Relaxed structures: La3Pt3InGaSn

Biaxial strain was applied to La3Pt3InGaSn in the (100) plane. Positive strain is tensile. Indices refer to the conventional cell of the ordered crystal (Pm). The atoms and the rest of the lattice relaxed, so that the only stress is the imposed one.

La3Pt3InGaSn (Pm), -1.5% biaxial strain in the (100) plane, relaxed in r2SCAN:
{"group": "Pm", "cell": {"a": 7.48, "b": 4.126, "c": 7.614, "beta": 118.88}, "sites": [["Ga", "1b", 0.4179, 0.5, 0.1736], ["In", "1b", 0.6565, 0.5, 0.6592], ["La", "1a", 0.0024, 0, 0.0008], ["La", "1a", 0.4141, 0, 0.8422], ["La", "1a", 0.8273, 0, 0.4118], ["Pt", "1a", 0.4128, 0, 0.391], ["Pt", "1b", 0.0842, 0.5, 0.7538], ["Pt", "1b", 0.7421, 0.5, 0.0845], ["Sn", "1b", 0.1779, 0.5, 0.4182]]}

La3Pt3InGaSn (Pm), -1.5% biaxial strain in the (100) plane, relaxed in PBEsol:
{"group": "Pm", "cell": {"a": 7.373, "b": 4.108, "c": 7.498, "beta": 118.84}, "sites": [["Ga", "1b", 0.4167, 0.5, 0.1704], ["In", "1b", 0.6578, 0.5, 0.6603], ["La", "1a", 0.0021, 0, 0.0006], ["La", "1a", 0.4145, 0, 0.8414], ["La", "1a", 0.8271, 0, 0.4123], ["Pt", "1a", 0.4123, 0, 0.3924], ["Pt", "1b", 0.0862, 0.5, 0.7551], ["Pt", "1b", 0.7432, 0.5, 0.0854], ["Sn", "1b", 0.1751, 0.5, 0.4175]]}

La3Pt3InGaSn (Pm), -1.5% biaxial strain in the (100) plane, relaxed in HSE06:
{"group": "Pm", "cell": {"a": 7.457, "b": 4.125, "c": 7.595, "beta": 118.89}, "sites": [["Ga", "1b", 0.4176, 0.5, 0.1735], ["In", "1b", 0.6575, 0.5, 0.6595], ["La", "1a", 0.0026, 0, 0.0002], ["La", "1a", 0.4144, 0, 0.8419], ["La", "1a", 0.827, 0, 0.4113], ["Pt", "1a", 0.4114, 0, 0.3944], ["Pt", "1b", 0.0853, 0.5, 0.7525], ["Pt", "1b", 0.7434, 0.5, 0.0849], ["Sn", "1b", 0.1759, 0.5, 0.417]]}

La3Pt3InGaSn (Pm), -3% biaxial strain in the (100) plane, relaxed in r2SCAN:
{"group": "Pm", "cell": {"a": 7.366, "b": 4.063, "c": 7.695, "beta": 118.12}, "sites": [["Ga", "1b", 0.4189, 0.5, 0.1723], ["In", "1b", 0.6574, 0.5, 0.6612], ["La", "1a", 0.0031, 0, 0.0022], ["La", "1a", 0.4138, 0, 0.8414], ["La", "1a", 0.8273, 0, 0.412], ["Pt", "1a", 0.4122, 0, 0.3898], ["Pt", "1b", 0.0824, 0.5, 0.7516], ["Pt", "1b", 0.7422, 0.5, 0.0858], ["Sn", "1b", 0.1778, 0.5, 0.419]]}

La3Pt3InGaSn (Pm), -3% biaxial strain in the (100) plane, relaxed in PBEsol:
{"group": "Pm", "cell": {"a": 7.26, "b": 4.045, "c": 7.573, "beta": 118.1}, "sites": [["Ga", "1b", 0.417, 0.5, 0.169], ["In", "1b", 0.6583, 0.5, 0.6619], ["La", "1a", 0.0029, 0, 0.002], ["La", "1a", 0.4145, 0, 0.8406], ["La", "1a", 0.827, 0, 0.4124], ["Pt", "1a", 0.4118, 0, 0.3911], ["Pt", "1b", 0.085, 0.5, 0.7538], ["Pt", "1b", 0.7437, 0.5, 0.0862], ["Sn", "1b", 0.1749, 0.5, 0.4183]]}

La3Pt3InGaSn (Pm), -3% biaxial strain in the (100) plane, relaxed in HSE06:
{"group": "Pm", "cell": {"a": 7.343, "b": 4.062, "c": 7.67, "beta": 118.15}, "sites": [["Ga", "1b", 0.4182, 0.5, 0.1714], ["In", "1b", 0.6589, 0.5, 0.6619], ["La", "1a", 0.0034, 0, 0.0014], ["La", "1a", 0.4144, 0, 0.8413], ["La", "1a", 0.8266, 0, 0.4114], ["Pt", "1a", 0.4109, 0, 0.3934], ["Pt", "1b", 0.0837, 0.5, 0.7503], ["Pt", "1b", 0.7437, 0.5, 0.0863], ["Sn", "1b", 0.1755, 0.5, 0.4178]]}

La3Pt3InGaSn (Pm), -4.5% biaxial strain in the (100) plane, relaxed in r2SCAN:
{"group": "Pm", "cell": {"a": 7.252, "b": 4.0, "c": 7.787, "beta": 117.36}, "sites": [["Ga", "1b", 0.4193, 0.5, 0.1704], ["In", "1b", 0.6581, 0.5, 0.6629], ["La", "1a", 0.0038, 0, 0.0035], ["La", "1a", 0.4139, 0, 0.8408], ["La", "1a", 0.8271, 0, 0.4122], ["Pt", "1a", 0.4111, 0, 0.3879], ["Pt", "1b", 0.0804, 0.5, 0.7485], ["Pt", "1b", 0.7435, 0.5, 0.0887], ["Sn", "1b", 0.1781, 0.5, 0.4204]]}

La3Pt3InGaSn (Pm), -4.5% biaxial strain in the (100) plane, relaxed in PBEsol:
{"group": "Pm", "cell": {"a": 7.148, "b": 3.982, "c": 7.663, "beta": 117.36}, "sites": [["Ga", "1b", 0.4168, 0.5, 0.1671], ["In", "1b", 0.6587, 0.5, 0.6636], ["La", "1a", 0.004, 0, 0.0035], ["La", "1a", 0.4147, 0, 0.8399], ["La", "1a", 0.8266, 0, 0.4125], ["Pt", "1a", 0.411, 0, 0.3894], ["Pt", "1b", 0.0836, 0.5, 0.7516], ["Pt", "1b", 0.7449, 0.5, 0.0881], ["Sn", "1b", 0.1749, 0.5, 0.4195]]}

La3Pt3InGaSn (Pm), -4.5% biaxial strain in the (100) plane, relaxed in HSE06:
{"group": "Pm", "cell": {"a": 7.23, "b": 3.999, "c": 7.756, "beta": 117.4}, "sites": [["Ga", "1b", 0.4183, 0.5, 0.169], ["In", "1b", 0.6598, 0.5, 0.6641], ["La", "1a", 0.0045, 0, 0.0033], ["La", "1a", 0.4142, 0, 0.8402], ["La", "1a", 0.8259, 0, 0.4116], ["Pt", "1a", 0.4102, 0, 0.3919], ["Pt", "1b", 0.0819, 0.5, 0.7475], ["Pt", "1b", 0.7449, 0.5, 0.0888], ["Sn", "1b", 0.1756, 0.5, 0.4188]]}

La3Pt3InGaSn (Pm), -4.5% biaxial strain in the (100) plane, other dimensions held, relaxed in r2SCAN:
{"group": "Pm", "cell": {"a": 7.252, "b": 4.0, "c": 7.465, "beta": 118.5}, "sites": [["Ga", "1b", 0.4163, 0.5, 0.1695], ["In", "1b", 0.6574, 0.5, 0.6614], ["La", "1a", 0.0019, 0, 0.0008], ["La", "1a", 0.4147, 0, 0.8413], ["La", "1a", 0.828, 0, 0.413], ["Pt", "1a", 0.4129, 0, 0.3917], ["Pt", "1b", 0.0844, 0.5, 0.7533], ["Pt", "1b", 0.7439, 0.5, 0.086], ["Sn", "1b", 0.1758, 0.5, 0.4184]]}

La3Pt3InGaSn (Pm), -4.5% biaxial strain in the (100) plane, other dimensions held, relaxed in PBEsol:
{"group": "Pm", "cell": {"a": 7.148, "b": 3.982, "c": 7.351, "beta": 118.46}, "sites": [["Ga", "1b", 0.4153, 0.5, 0.1671], ["In", "1b", 0.6583, 0.5, 0.662], ["La", "1a", 0.0014, 0, 0.0006], ["La", "1a", 0.4152, 0, 0.8407], ["La", "1a", 0.8281, 0, 0.4135], ["Pt", "1a", 0.4126, 0, 0.3924], ["Pt", "1b", 0.0861, 0.5, 0.7547], ["Pt", "1b", 0.7445, 0.5, 0.0863], ["Sn", "1b", 0.1737, 0.5, 0.4178]]}

La3Pt3InGaSn (Pm), -4.5% biaxial strain in the (100) plane, other dimensions held, relaxed in HSE06:
{"group": "Pm", "cell": {"a": 7.23, "b": 3.999, "c": 7.45, "beta": 118.47}, "sites": [["Ga", "1b", 0.4161, 0.5, 0.1695], ["In", "1b", 0.6584, 0.5, 0.6619], ["La", "1a", 0.0023, 0, 0.0004], ["La", "1a", 0.4149, 0, 0.8411], ["La", "1a", 0.8275, 0, 0.4124], ["Pt", "1a", 0.412, 0, 0.3946], ["Pt", "1b", 0.0852, 0.5, 0.752], ["Pt", "1b", 0.7447, 0.5, 0.0859], ["Sn", "1b", 0.1741, 0.5, 0.4173]]}
